Relaxed structures from a DFT study of the bcc Mo(110) / Zr-terminated P6/mmm Zr4Al3(10-10) junction

They can include metastable forms and reference structures, such as a clean host or a free molecule. Learned potentials proposed many of the starting structures, and made any amorphous part.

The stack (Al24Mo57Zr30), relaxed in r2SCAN under constraints:
111
Lattice="5.4196 0 0 0 15.8823 0 0 0 35" pbc="T T F"
Mo 0.903 1.324 6.5
Mo 3.613 1.324 6.5
Mo 0 3.971 6.5
Mo 2.71 3.971 6.5
Mo 1.807 6.618 6.5
Mo 4.516 6.618 6.5
Mo 0.903 9.265 6.5
Mo 3.613 9.265 6.5
Mo 0 11.912 6.5
Mo 2.71 11.912 6.5
Mo 1.807 14.559 6.5
Mo 4.516 14.559 6.5
Mo 0 0 8.708
Mo 2.71 0 8.708
Mo 1.807 2.647 8.708
Mo 4.516 2.647 8.708
Mo 0.903 5.294 8.708
Mo 3.613 5.294 8.708
Mo 0 7.941 8.708
Mo 2.71 7.941 8.708
Mo 1.807 10.588 8.708
Mo 4.516 10.588 8.708
Mo 0.903 13.235 8.708
Mo 3.613 13.235 8.708
Mo 0.908 1.333 10.91
Mo 3.621 1.327 10.904
Mo 0.008 3.977 10.934
Mo 2.73 3.96 10.931
Mo 1.806 6.614 10.924
Mo 4.515 6.619 10.916
Mo 3.587 9.248 10.929
Mo 0.892 9.275 10.925
Mo 2.698 11.91 10.908
Mo 5.407 11.914 10.897
Mo 1.812 14.559 10.915
Mo 4.527 14.567 10.912
Mo 4.448 10.545 13.032
Mo 0.01 0.003 13.082
Mo 2.664 0.036 13.125
Mo 1.853 2.647 13.123
Mo 4.597 2.649 13.129
Mo 0.96 5.284 13.123
Mo 3.607 5.303 13.135
Mo 0.002 7.932 13.141
Mo 2.642 7.961 13.13
Mo 0.949 13.214 13.147
Mo 3.617 13.281 13.109
Mo 1.739 10.633 13.177
Mo 4.839 11.965 15.029
Mo 4.511 6.609 15.116
Mo 3.842 1.304 15.162
Mo 0.152 4.015 15.323
Mo 3.407 9.265 15.31
Mo 2.845 3.972 15.376
Mo 0.717 9.295 15.364
Mo 0.359 14.564 15.403
Mo 2.993 14.501 15.461
Zr 1.209 1.33 15.85
Zr 1.8 6.633 15.958
Zr 2.018 11.923 16.29
Al 4.597 10.593 17.347
Al 4.39 2.668 17.371
Al 4.316 5.302 17.38
Al 4.646 7.954 17.361
Al 4.492 13.221 17.387
Al 4.46 15.871 17.396
Zr 1.664 3.94 18.077
Zr 1.892 9.26 18.115
Zr 1.762 14.598 18.12
Zr 0.44 1.334 19.745
Al 4.435 3.978 19.708
Zr 0.474 6.612 19.741
Al 4.534 9.269 19.705
Zr 0.513 11.921 19.723
Zr 3.091 11.91 19.73
Al 4.477 14.561 19.726
Zr 3.039 1.333 19.754
Zr 3.063 6.625 19.751
Zr 1.747 3.977 21.261
Zr 1.794 9.267 21.268
Zr 1.767 14.569 21.277
Al 4.475 0.005 22.085
Al 4.464 2.654 22.084
Al 4.469 5.299 22.081
Al 4.493 7.948 22.08
Al 4.498 10.591 22.08
Al 4.482 13.239 22.082
Zr 1.77 1.329 22.876
Zr 1.77 6.623 22.876
Zr 1.77 11.917 22.876
Al 4.48 1.329 24.45
Zr 0.474 3.976 24.45
Zr 3.066 3.976 24.45
Al 4.48 6.623 24.45
Zr 0.474 9.27 24.45
Zr 3.066 9.27 24.45
Al 4.48 11.917 24.45
Zr 0.474 14.564 24.45
Zr 3.066 14.564 24.45
Zr 1.77 1.329 26.023
Zr 1.77 6.623 26.023
Zr 1.77 11.917 26.023
Al 4.48 0.005 26.813
Al 4.48 2.652 26.813
Al 4.48 5.299 26.813
Al 4.48 7.946 26.813
Al 4.48 10.593 26.813
Al 4.48 13.24 26.813
Zr 1.77 3.976 27.604
Zr 1.77 9.27 27.604
Zr 1.77 14.564 27.604

The stack (Al24Mo57Zr30), relaxed in r2SCAN under constraints:
111
Lattice="5.4196 0 0 0 15.8823 0 0 0 35" pbc="T T F"
Mo 0.903 1.324 6.5
Mo 3.613 1.324 6.5
Mo 0 3.971 6.5
Mo 2.71 3.971 6.5
Mo 1.807 6.618 6.5
Mo 4.516 6.618 6.5
Mo 0.903 9.265 6.5
Mo 3.613 9.265 6.5
Mo 0 11.912 6.5
Mo 2.71 11.912 6.5
Mo 1.807 14.559 6.5
Mo 4.516 14.559 6.5
Mo 0 0 8.708
Mo 2.71 0 8.708
Mo 1.807 2.647 8.708
Mo 4.516 2.647 8.708
Mo 0.903 5.294 8.708
Mo 3.613 5.294 8.708
Mo 0 7.941 8.708
Mo 2.71 7.941 8.708
Mo 1.807 10.588 8.708
Mo 4.516 10.588 8.708
Mo 0.903 13.235 8.708
Mo 3.613 13.235 8.708
Mo 0.896 1.324 10.9
Mo 3.602 1.316 10.907
Mo 0 3.971 10.911
Mo 2.71 3.971 10.925
Mo 1.817 6.626 10.907
Mo 4.523 6.617 10.899
Mo 0.922 9.28 10.93
Mo 3.624 9.257 10.923
Mo 0 11.912 10.916
Mo 2.71 11.912 10.926
Mo 4.497 14.543 10.93
Mo 1.796 14.566 10.923
Mo 0.065 7.988 13.046
Mo 5.355 15.835 13.044
Mo 4.527 2.667 13.102
Mo 0.893 5.276 13.101
Mo 1.869 10.571 13.126
Mo 4.511 10.6 13.14
Mo 0.909 13.223 13.14
Mo 3.551 13.252 13.126
Mo 2.649 0.035 13.167
Mo 1.857 2.618 13.154
Mo 3.563 5.323 13.154
Mo 2.77 7.907 13.166
Mo 0.395 1.383 15.028
Mo 5.016 6.556 15.029
Mo 0 11.911 15.115
Mo 1.083 9.268 15.313
Mo 4.334 14.555 15.313
Mo 4.009 3.929 15.444
Mo 1.404 4.01 15.442
Mo 3.771 9.239 15.362
Mo 1.646 14.584 15.362
Zr 2.709 11.912 15.94
Zr 2.995 1.328 16.244
Zr 2.417 6.612 16.237
Al 0.124 0.005 17.342
Al 5.292 7.935 17.341
Al 0.034 2.639 17.378
Al 5.382 5.3 17.378
Al 5.247 10.58 17.361
Al 0.168 13.243 17.361
Zr 2.581 9.271 18.11
Zr 2.835 14.551 18.111
Zr 2.708 3.97 18.156
Zr 1.454 1.319 19.734
Zr 4.038 1.315 19.73
Al 5.418 3.97 19.727
Zr 1.377 6.625 19.73
Zr 3.962 6.621 19.733
Al 5.361 9.264 19.704
Zr 1.411 11.906 19.749
Zr 4.004 11.916 19.749
Al 0.055 14.558 19.704
Zr 2.708 3.97 21.285
Zr 2.681 9.267 21.267
Zr 2.735 14.555 21.268
Al 0.002 2.646 22.086
Al 5.413 5.294 22.086
Al 5.399 7.942 22.084
Al 5.405 10.586 22.083
Al 0.011 13.236 22.083
Al 0.016 15.88 22.084
Zr 2.708 1.323 22.88
Zr 2.708 6.617 22.88
Zr 2.708 11.911 22.88
Al 5.418 1.323 24.454
Zr 1.412 3.97 24.454
Zr 4.004 3.97 24.454
Al 5.418 6.617 24.454
Zr 1.412 9.264 24.454
Zr 4.004 9.264 24.454
Al 5.418 11.911 24.454
Zr 1.412 14.558 24.454
Zr 4.004 14.558 24.454
Zr 2.708 1.323 26.028
Zr 2.708 6.617 26.028
Zr 2.708 11.911 26.028
Al 5.418 -0.001 26.818
Al 5.418 2.646 26.818
Al 5.418 5.293 26.818
Al 5.418 7.94 26.818
Al 5.418 10.588 26.818
Al 5.418 13.235 26.818
Zr 2.708 3.97 27.608
Zr 2.708 9.264 27.608
Zr 2.708 14.558 27.608

The stack (Al24Mo57Zr30), relaxed in r2SCAN under constraints:
111
Lattice="5.4196 0 0 0 15.8823 0 0 0 35" pbc="T T F"
Mo 0.903 1.324 6.5
Mo 3.613 1.324 6.5
Mo 0 3.971 6.5
Mo 2.71 3.971 6.5
Mo 1.807 6.618 6.5
Mo 4.516 6.618 6.5
Mo 0.903 9.265 6.5
Mo 3.613 9.265 6.5
Mo 0 11.912 6.5
Mo 2.71 11.912 6.5
Mo 1.807 14.559 6.5
Mo 4.516 14.559 6.5
Mo 0 0 8.708
Mo 2.71 0 8.708
Mo 1.807 2.647 8.708
Mo 4.516 2.647 8.708
Mo 0.903 5.294 8.708
Mo 3.613 5.294 8.708
Mo 0 7.941 8.708
Mo 2.71 7.941 8.708
Mo 1.807 10.588 8.708
Mo 4.516 10.588 8.708
Mo 0.903 13.235 8.708
Mo 3.613 13.235 8.708
Mo 0.903 1.326 10.912
Mo 3.619 1.322 10.908
Mo 0.009 3.976 10.925
Mo 2.733 3.956 10.926
Mo 1.817 6.617 10.916
Mo 4.528 6.615 10.911
Mo 0.892 9.281 10.931
Mo 3.613 9.25 10.926
Mo 2.695 11.913 10.914
Mo 5.398 11.915 10.911
Mo 1.794 14.563 10.911
Mo 4.509 14.564 10.939
Mo 2.673 0.033 13.125
Mo 4.57 2.624 13.138
Mo 1.847 2.65 13.094
Mo 0.979 5.28 13.114
Mo 3.625 5.301 13.133
Mo 0.039 7.935 13.122
Mo 2.691 7.95 13.117
Mo 1.8 10.588 13.105
Mo 4.455 10.601 13.13
Mo 0.89 13.229 13.144
Mo 3.543 13.252 13.104
Mo 5.402 15.879 13.092
Mo 4.578 6.636 15.114
Mo 5.326 11.861 15.145
Mo 3.662 1.295 15.338
Mo 0.195 4.037 15.286
Mo 3.557 9.241 15.332
Mo 4.314 14.535 15.256
Mo 2.918 3.986 15.381
Mo 0.864 9.275 15.355
Mo 1.597 14.495 15.368
Zr 1.007 1.366 15.551
Zr 2.586 11.936 15.885
Zr 1.89 6.615 15.961
Al 4.588 2.689 17.403
Al 4.521 5.318 17.386
Al 4.894 7.949 17.375
Al 4.835 10.569 17.385
Al 5.181 13.219 17.394
Al 4.999 15.86 17.454
Zr 1.895 3.86 18.035
Zr 2.357 14.708 18.034
Zr 2.152 9.29 18.07
Al 4.738 3.991 19.709
Zr 0.777 6.613 19.721
Al 4.847 9.27 19.708
Zr 3.488 11.931 19.72
Al 4.921 14.553 19.72
Zr 0.802 1.347 19.769
Zr 3.414 1.327 19.775
Zr 3.365 6.636 19.751
Zr 0.896 11.916 19.756
Zr 2.075 3.98 21.249
Zr 2.167 14.568 21.245
Zr 2.132 9.275 21.252
Al 4.855 0.007 22.082
Al 4.806 2.661 22.081
Al 4.805 5.306 22.073
Al 4.837 7.951 22.072
Al 4.839 10.597 22.072
Al 4.859 13.242 22.077
Zr 2.124 1.333 22.868
Zr 2.124 6.628 22.868
Zr 2.124 11.922 22.868
Al 4.834 1.333 24.441
Zr 0.828 3.981 24.441
Zr 3.42 3.981 24.441
Al 4.834 6.628 24.441
Zr 0.828 9.275 24.441
Zr 3.42 9.275 24.441
Al 4.834 11.922 24.441
Zr 0.828 14.569 24.441
Zr 3.42 14.569 24.441
Zr 2.124 1.333 26.015
Zr 2.124 6.628 26.015
Zr 2.124 11.922 26.015
Al 4.834 0.01 26.805
Al 4.834 2.657 26.805
Al 4.834 5.304 26.805
Al 4.834 7.951 26.805
Al 4.834 10.598 26.805
Al 4.834 13.245 26.805
Zr 2.124 3.981 27.596
Zr 2.124 9.275 27.596
Zr 2.124 14.569 27.596

The stack (Al24Mo58Zr30), relaxed in r2SCAN under constraints:
112
Lattice="5.4196 0 0 0 15.8823 0 0 0 35" pbc="T T F"
Mo 0.903 1.324 6.5
Mo 3.613 1.324 6.5
Mo 0 3.971 6.5
Mo 2.71 3.971 6.5
Mo 1.807 6.618 6.5
Mo 4.516 6.618 6.5
Mo 0.903 9.265 6.5
Mo 3.613 9.265 6.5
Mo 0 11.912 6.5
Mo 2.71 11.912 6.5
Mo 1.807 14.559 6.5
Mo 4.516 14.559 6.5
Mo 0 0 8.708
Mo 2.71 0 8.708
Mo 1.807 2.647 8.708
Mo 4.516 2.647 8.708
Mo 0.903 5.294 8.708
Mo 3.613 5.294 8.708
Mo 0 7.941 8.708
Mo 2.71 7.941 8.708
Mo 1.807 10.588 8.708
Mo 4.516 10.588 8.708
Mo 0.903 13.235 8.708
Mo 3.613 13.235 8.708
Mo 0.89 1.311 10.933
Mo 3.592 1.317 10.934
Mo 2.697 3.946 10.915
Mo 5.398 3.952 10.903
Mo 1.813 6.612 10.887
Mo 4.51 6.623 10.887
Mo 0.925 9.283 10.903
Mo 3.626 9.29 10.915
Mo 0.013 11.924 10.933
Mo 2.73 11.918 10.934
Mo 1.813 14.543 10.947
Mo 4.509 14.574 10.947
Mo 0.865 5.285 13.046
Mo 0.038 7.951 13.046
Mo 1.723 2.673 13.147
Mo 3.594 5.271 13.054
Mo 2.729 7.964 13.054
Mo 4.6 10.562 13.147
Mo 2.663 0.009 13.167
Mo 4.497 2.641 13.167
Mo 1.826 10.595 13.167
Mo 0.899 13.245 13.152
Mo 3.66 13.227 13.167
Mo 0.005 15.873 13.151
Mo 4.454 6.578 15.132
Mo 1.869 6.658 15.133
Mo 3.523 1.309 15.18
Mo 2.8 11.926 15.179
Mo 2.497 3.966 15.284
Mo 3.826 9.269 15.285
Mo 5.215 4.023 15.449
Mo 1.108 9.213 15.449
Mo 1.796 14.542 15.401
Mo 4.526 14.576 15.401
Zr 0.784 1.361 15.966
Zr 0.119 11.875 15.966
Zr 0.451 6.618 17.3
Al 3.26 5.317 17.45
Al 3.062 7.919 17.45
Al 3.195 13.244 17.443
Al 3.127 15.873 17.443
Al 3.454 2.646 17.451
Al 2.868 10.589 17.451
Zr 0.451 14.559 18.154
Zr 0.649 3.877 18.3
Zr 0.253 9.359 18.3
Al 3.263 3.948 19.843
Al 3.059 9.288 19.843
Al 3.161 14.559 19.802
Zr 1.806 1.314 19.853
Zr 4.629 1.314 19.861
Zr 1.774 6.607 19.936
Zr 4.548 6.629 19.936
Zr 1.693 11.922 19.861
Zr 4.516 11.921 19.854
Zr 0.495 3.943 21.439
Zr 0.408 9.292 21.439
Zr 0.451 14.559 21.37
Al 3.187 2.634 22.214
Al 3.184 5.278 22.243
Al 3.139 7.957 22.243
Al 3.135 10.601 22.214
Al 3.157 13.24 22.205
Al 3.165 15.878 22.205
Zr 0.451 1.324 23.013
Zr 0.451 6.618 23.013
Zr 0.451 11.912 23.013
Al 3.161 1.324 24.587
Zr 1.747 3.971 24.587
Zr 4.575 3.971 24.587
Al 3.161 6.618 24.587
Zr 1.747 9.265 24.587
Zr 4.575 9.265 24.587
Al 3.161 11.912 24.587
Zr 1.747 14.559 24.587
Zr 4.575 14.559 24.587
Zr 0.451 1.324 26.161
Zr 0.451 6.618 26.161
Zr 0.451 11.912 26.161
Al 3.161 0 26.951
Al 3.161 2.647 26.951
Al 3.161 5.294 26.951
Al 3.161 7.941 26.951
Al 3.161 10.588 26.951
Al 3.161 13.235 26.951
Zr 0.451 3.971 27.741
Zr 0.451 9.265 27.741
Zr 0.451 14.559 27.741

The stack (Al24Mo56Zr30), relaxed in r2SCAN under constraints:
110
Lattice="5.4196 0 0 0 15.8823 0 0 0 35" pbc="T T F"
Mo 0.903 1.324 6.5
Mo 3.613 1.324 6.5
Mo 0 3.971 6.5
Mo 2.71 3.971 6.5
Mo 1.807 6.618 6.5
Mo 4.516 6.618 6.5
Mo 0.903 9.265 6.5
Mo 3.613 9.265 6.5
Mo 0 11.912 6.5
Mo 2.71 11.912 6.5
Mo 1.807 14.559 6.5
Mo 4.516 14.559 6.5
Mo 0 0 8.708
Mo 2.71 0 8.708
Mo 1.807 2.647 8.708
Mo 4.516 2.647 8.708
Mo 0.903 5.294 8.708
Mo 3.613 5.294 8.708
Mo 0 7.941 8.708
Mo 2.71 7.941 8.708
Mo 1.807 10.588 8.708
Mo 4.516 10.588 8.708
Mo 0.903 13.235 8.708
Mo 3.613 13.235 8.708
Mo 0.923 1.321 10.903
Mo 3.636 1.31 10.903
Mo 2.715 3.958 10.919
Mo 5.414 3.983 10.919
Mo 1.787 6.62 10.903
Mo 4.493 6.631 10.903
Mo 0.871 9.288 10.929
Mo 3.587 9.284 10.942
Mo 2.721 11.914 10.918
Mo 5.408 11.91 10.918
Mo 1.839 14.535 10.929
Mo 4.542 14.539 10.942
Mo 0.122 0 13.105
Mo 2.775 0.016 13.104
Mo 1.807 2.645 13.094
Mo 4.574 2.649 13.098
Mo 0.902 5.296 13.094
Mo 3.555 5.292 13.098
Mo 2.588 7.941 13.105
Mo 5.354 7.925 13.104
Mo 1.738 10.629 13.113
Mo 0.972 13.195 13.113
Mo 4.468 10.639 13.175
Mo 3.661 13.185 13.175
Mo 3.708 1.368 15.081
Mo 4.421 6.573 15.082
Mo 3.223 9.209 15.204
Mo 4.905 14.615 15.204
Mo 0.01 3.99 15.315
Mo 2.699 3.95 15.314
Mo 0.531 9.194 15.342
Mo 2.177 14.629 15.342
Zr 1.033 1.321 15.94
Zr 1.677 6.62 15.938
Zr 1.353 11.912 15.885
Al 4.256 10.609 17.189
Al 3.87 13.214 17.189
Al 3.824 0.001 17.319
Al 4.09 2.659 17.332
Al 4.036 5.282 17.332
Al 4.302 7.94 17.319
Zr 1.353 3.971 18.026
Zr 1.543 9.32 17.993
Zr 1.164 14.504 17.994
Zr 0.007 1.311 19.647
Al 4.063 3.97 19.646
Zr 2.7 6.63 19.647
Al 4.148 9.276 19.598
Zr 0.051 11.926 19.595
Zr 2.656 11.897 19.594
Al 3.979 14.547 19.598
Zr 2.596 1.324 19.671
Zr 0.112 6.617 19.671
Zr 1.354 3.971 21.181
Zr 1.395 9.273 21.158
Zr 1.312 14.55 21.158
Al 4.062 2.644 21.992
Al 4.065 5.297 21.992
Al 4.086 7.949 21.98
Al 4.086 10.593 21.972
Al 4.041 13.231 21.972
Al 4.041 15.874 21.98
Zr 1.354 1.323 22.776
Zr 1.354 6.618 22.776
Zr 1.354 11.912 22.776
Al 4.063 1.323 24.349
Zr 0.058 3.97 24.349
Zr 2.65 3.97 24.349
Al 4.063 6.618 24.349
Zr 0.058 9.265 24.349
Zr 2.65 9.265 24.349
Al 4.063 11.912 24.349
Zr 0.058 14.559 24.349
Zr 2.65 14.559 24.349
Zr 1.354 1.323 25.923
Zr 1.354 6.618 25.923
Zr 1.354 11.912 25.923
Al 4.063 0 26.713
Al 4.063 2.647 26.713
Al 4.063 5.294 26.713
Al 4.063 7.941 26.713
Al 4.063 10.588 26.713
Al 4.063 13.235 26.713
Zr 1.354 3.97 27.503
Zr 1.354 9.265 27.503
Zr 1.354 14.559 27.503

The stack (Al24Mo59Zr30), relaxed in r2SCAN under constraints:
113
Lattice="5.4196 0 0 0 15.8823 0 0 0 35" pbc="T T F"
Mo 0.903 1.324 6.5
Mo 3.613 1.324 6.5
Mo 0 3.971 6.5
Mo 2.71 3.971 6.5
Mo 1.807 6.618 6.5
Mo 4.516 6.618 6.5
Mo 0.903 9.265 6.5
Mo 3.613 9.265 6.5
Mo 0 11.912 6.5
Mo 2.71 11.912 6.5
Mo 1.807 14.559 6.5
Mo 4.516 14.559 6.5
Mo 0 0 8.708
Mo 2.71 0 8.708
Mo 1.807 2.647 8.708
Mo 4.516 2.647 8.708
Mo 0.903 5.294 8.708
Mo 3.613 5.294 8.708
Mo 0 7.941 8.708
Mo 2.71 7.941 8.708
Mo 1.807 10.588 8.708
Mo 4.516 10.588 8.708
Mo 0.903 13.235 8.708
Mo 3.613 13.235 8.708
Mo 0.923 1.313 10.896
Mo 3.632 1.307 10.884
Mo 0.013 3.982 10.901
Mo 2.726 3.979 10.912
Mo 1.81 6.647 10.91
Mo 4.507 6.654 10.946
Mo 2.698 11.888 10.941
Mo 5.399 11.892 10.924
Mo 1.811 14.539 10.908
Mo 4.513 14.547 10.909
Mo 0.888 9.27 10.955
Mo 3.595 9.272 10.96
Mo 0.041 0.009 13.088
Mo 2.734 0.02 13.097
Mo 1.893 2.594 13.095
Mo 4.557 2.595 13.058
Mo 3.588 5.33 13.105
Mo 0.931 5.351 13.063
Mo 0.873 13.223 13.094
Mo 3.602 13.211 13.1
Mo 5.415 7.922 13.2
Mo 2.656 7.953 13.219
Mo 1.724 10.618 13.196
Mo 4.494 10.587 13.216
Mo 0.072 3.954 14.936
Mo 2.793 3.967 15.247
Mo 4.458 14.533 15.189
Mo 1.874 14.624 15.194
Mo 3.534 9.23 15.261
Mo 3.831 1.37 15.363
Mo 2.501 11.909 15.353
Mo 1.074 1.318 15.484
Mo 1.77 6.535 15.501
Mo 4.525 6.567 15.461
Mo 5.222 11.974 15.516
Zr 0.806 9.278 15.973
Zr 0.33 3.996 17.276
Zr 0.464 14.558 17.384
Al 3.095 7.93 17.541
Al 3.454 10.583 17.542
Al 3.271 13.255 17.539
Al 3.096 15.864 17.55
Al 2.982 2.646 17.642
Al 3.089 5.309 17.617
Zr 0.41 6.728 18.388
Zr 0.65 11.82 18.412
Zr 0.343 1.34 18.542
Al 3.099 1.333 20.033
Al 3.151 6.647 19.988
Zr 1.811 9.274 20.019
Zr 4.625 9.283 20.023
Al 3.265 11.898 19.97
Zr 1.712 3.986 20.081
Zr 4.533 4.002 20.102
Zr 1.788 14.543 20.069
Zr 4.572 14.559 20.073
Zr 0.452 6.652 21.588
Zr 0.501 11.896 21.592
Zr 0.43 1.336 21.654
Al 3.155 0.01 22.414
Al 3.151 2.657 22.414
Al 3.159 5.32 22.407
Al 3.17 7.959 22.385
Al 3.195 10.592 22.381
Al 3.193 13.23 22.403
Zr 0.461 3.981 23.195
Zr 0.461 9.275 23.195
Zr 0.461 14.569 23.195
Zr 1.757 1.334 24.768
Zr 4.585 1.334 24.768
Al 3.171 3.981 24.768
Zr 1.757 6.628 24.768
Zr 4.585 6.628 24.768
Al 3.171 9.275 24.768
Zr 1.757 11.922 24.768
Zr 4.585 11.922 24.768
Al 3.171 14.569 24.768
Zr 0.461 3.981 26.342
Zr 0.461 9.275 26.342
Zr 0.461 14.569 26.342
Al 3.171 0.011 27.132
Al 3.171 2.658 27.132
Al 3.171 5.305 27.132
Al 3.171 7.952 27.132
Al 3.171 10.599 27.132
Al 3.171 13.246 27.132
Zr 0.461 1.334 27.922
Zr 0.461 6.628 27.922
Zr 0.461 11.922 27.922

The stack (Al24Mo57Zr30, net moment 1.2 μB), relaxed in r2SCAN under constraints:
111
Lattice="5.4196 0 0 0 15.8823 0 0 0 35" pbc="T T F"
Mo 0.903 1.324 6.5
Mo 3.613 1.324 6.5
Mo 0 3.971 6.5
Mo 2.71 3.971 6.5
Mo 1.807 6.618 6.5
Mo 4.516 6.618 6.5
Mo 0.903 9.265 6.5
Mo 3.613 9.265 6.5
Mo 0 11.912 6.5
Mo 2.71 11.912 6.5
Mo 1.807 14.559 6.5
Mo 4.516 14.559 6.5
Mo 0 0 8.708
Mo 2.71 0 8.708
Mo 1.807 2.647 8.708
Mo 4.516 2.647 8.708
Mo 0.903 5.294 8.708
Mo 3.613 5.294 8.708
Mo 0 7.941 8.708
Mo 2.71 7.941 8.708
Mo 1.807 10.588 8.708
Mo 4.516 10.588 8.708
Mo 0.903 13.235 8.708
Mo 3.613 13.235 8.708
Mo 0.903 1.326 10.913
Mo 3.619 1.321 10.908
Mo 0.009 3.975 10.925
Mo 2.733 3.956 10.926
Mo 1.817 6.617 10.916
Mo 4.529 6.614 10.911
Mo 0.892 9.281 10.931
Mo 3.613 9.25 10.926
Mo 2.695 11.913 10.915
Mo 5.398 11.915 10.911
Mo 1.794 14.562 10.911
Mo 4.509 14.564 10.939
Mo 2.673 0.033 13.125
Mo 1.847 2.65 13.095
Mo 4.571 2.624 13.139
Mo 0.98 5.279 13.115
Mo 3.625 5.301 13.133
Mo 0.039 7.934 13.122
Mo 2.691 7.949 13.118
Mo 1.799 10.588 13.106
Mo 4.455 10.6 13.129
Mo 0.889 13.228 13.144
Mo 3.542 13.251 13.105
Mo 5.403 15.879 13.093
Mo 4.579 6.636 15.115
Mo 5.324 11.861 15.145
Mo 3.663 1.296 15.34
Mo 0.196 4.037 15.286
Mo 3.557 9.242 15.332
Mo 4.312 14.534 15.256
Mo 2.919 3.987 15.381
Mo 0.864 9.274 15.354
Mo 1.595 14.495 15.369
Zr 1.007 1.366 15.551
Zr 2.583 11.936 15.889
Zr 1.891 6.615 15.962
Al 4.589 2.689 17.402
Al 4.522 5.318 17.386
Al 4.896 7.949 17.374
Al 4.837 10.569 17.384
Al 5.186 13.219 17.393
Al 5 15.859 17.453
Zr 1.897 3.861 18.034
Zr 2.357 14.706 18.035
Zr 2.153 9.289 18.07
Al 4.739 3.991 19.708
Zr 0.778 6.612 19.718
Zr 3.365 6.636 19.747
Al 4.848 9.27 19.707
Zr 3.49 11.932 19.717
Al 4.922 14.552 19.719
Zr 0.803 1.347 19.764
Zr 3.416 1.327 19.77
Zr 0.899 11.915 19.752
Zr 2.075 3.98 21.245
Zr 2.132 9.276 21.249
Zr 2.169 14.568 21.242
Al 4.856 0.008 22.08
Al 4.806 2.66 22.079
Al 4.805 5.306 22.071
Al 4.837 7.95 22.07
Al 4.839 10.598 22.071
Al 4.86 13.241 22.076
Zr 2.124 1.333 22.868
Zr 2.124 6.628 22.868
Zr 2.124 11.922 22.868
Al 4.834 1.333 24.441
Zr 0.828 3.981 24.441
Zr 3.42 3.981 24.441
Al 4.834 6.628 24.441
Zr 0.828 9.275 24.441
Zr 3.42 9.275 24.441
Al 4.834 11.922 24.441
Zr 0.828 14.569 24.441
Zr 3.42 14.569 24.441
Zr 2.124 1.333 26.015
Zr 2.124 6.628 26.015
Zr 2.124 11.922 26.015
Al 4.834 0.01 26.805
Al 4.834 2.657 26.805
Al 4.834 5.304 26.805
Al 4.834 7.951 26.805
Al 4.834 10.598 26.805
Al 4.834 13.245 26.805
Zr 2.124 3.981 27.596
Zr 2.124 9.275 27.596
Zr 2.124 14.569 27.596

The stack (Al24Mo57Zr30, net moment 3.4 μB), relaxed in r2SCAN under constraints:
111
Lattice="5.4196 0 0 0 15.8823 0 0 0 35" pbc="T T F"
Mo 0.903 1.324 6.5
Mo 3.613 1.324 6.5
Mo 0 3.971 6.5
Mo 2.71 3.971 6.5
Mo 1.807 6.618 6.5
Mo 4.516 6.618 6.5
Mo 0.903 9.265 6.5
Mo 3.613 9.265 6.5
Mo 0 11.912 6.5
Mo 2.71 11.912 6.5
Mo 1.807 14.559 6.5
Mo 4.516 14.559 6.5
Mo 0 0 8.708
Mo 2.71 0 8.708
Mo 1.807 2.647 8.708
Mo 4.516 2.647 8.708
Mo 0.903 5.294 8.708
Mo 3.613 5.294 8.708
Mo 0 7.941 8.708
Mo 2.71 7.941 8.708
Mo 1.807 10.588 8.708
Mo 4.516 10.588 8.708
Mo 0.903 13.235 8.708
Mo 3.613 13.235 8.708
Mo 0.908 1.334 10.91
Mo 3.621 1.327 10.904
Mo 0.008 3.977 10.934
Mo 2.73 3.96 10.93
Mo 1.806 6.614 10.924
Mo 4.515 6.619 10.915
Mo 3.587 9.248 10.929
Mo 0.892 9.275 10.924
Mo 2.698 11.91 10.908
Mo 5.407 11.914 10.897
Mo 1.812 14.559 10.915
Mo 4.528 14.567 10.912
Mo 4.449 10.545 13.03
Mo 0.01 0.003 13.081
Mo 2.664 0.036 13.124
Mo 1.853 2.647 13.123
Mo 4.597 2.649 13.129
Mo 0.96 5.284 13.122
Mo 3.607 5.303 13.135
Mo 0.002 7.932 13.14
Mo 2.642 7.961 13.13
Mo 0.949 13.215 13.147
Mo 3.618 13.282 13.108
Mo 1.739 10.634 13.178
Mo 4.833 11.963 15.028
Mo 4.512 6.609 15.115
Mo 3.842 1.304 15.16
Mo 0.152 4.015 15.322
Mo 3.406 9.265 15.309
Mo 2.846 3.972 15.375
Mo 0.717 9.295 15.364
Mo 0.36 14.562 15.401
Mo 2.992 14.501 15.459
Zr 1.21 1.33 15.851
Zr 1.8 6.633 15.959
Zr 2.014 11.924 16.294
Al 4.596 10.593 17.346
Al 4.391 2.667 17.369
Al 4.316 5.302 17.378
Al 4.646 7.954 17.36
Al 4.492 13.22 17.385
Al 4.461 15.87 17.394
Zr 1.664 3.94 18.078
Zr 1.891 9.26 18.116
Zr 1.763 14.597 18.121
Zr 0.44 1.334 19.74
Zr 3.039 1.333 19.748
Al 4.435 3.978 19.706
Zr 0.473 6.612 19.736
Zr 3.063 6.625 19.746
Al 4.534 9.269 19.703
Zr 0.514 11.921 19.718
Zr 3.092 11.91 19.725
Al 4.477 14.56 19.724
Zr 1.747 3.977 21.259
Zr 1.794 9.267 21.266
Zr 1.767 14.569 21.275
Al 4.474 0.006 22.083
Al 4.465 2.653 22.082
Al 4.469 5.3 22.08
Al 4.494 7.947 22.078
Al 4.498 10.592 22.078
Al 4.482 13.238 22.081
Zr 1.77 1.329 22.876
Zr 1.77 6.623 22.876
Zr 1.77 11.917 22.876
Al 4.48 1.329 24.45
Zr 0.474 3.976 24.45
Zr 3.066 3.976 24.45
Al 4.48 6.623 24.45
Zr 0.474 9.27 24.45
Zr 3.066 9.27 24.45
Al 4.48 11.917 24.45
Zr 0.474 14.564 24.45
Zr 3.066 14.564 24.45
Zr 1.77 1.329 26.023
Zr 1.77 6.623 26.023
Zr 1.77 11.917 26.023
Al 4.48 0.005 26.813
Al 4.48 2.652 26.813
Al 4.48 5.299 26.813
Al 4.48 7.946 26.813
Al 4.48 10.593 26.813
Al 4.48 13.24 26.813
Zr 1.77 3.976 27.604
Zr 1.77 9.27 27.604
Zr 1.77 14.564 27.604
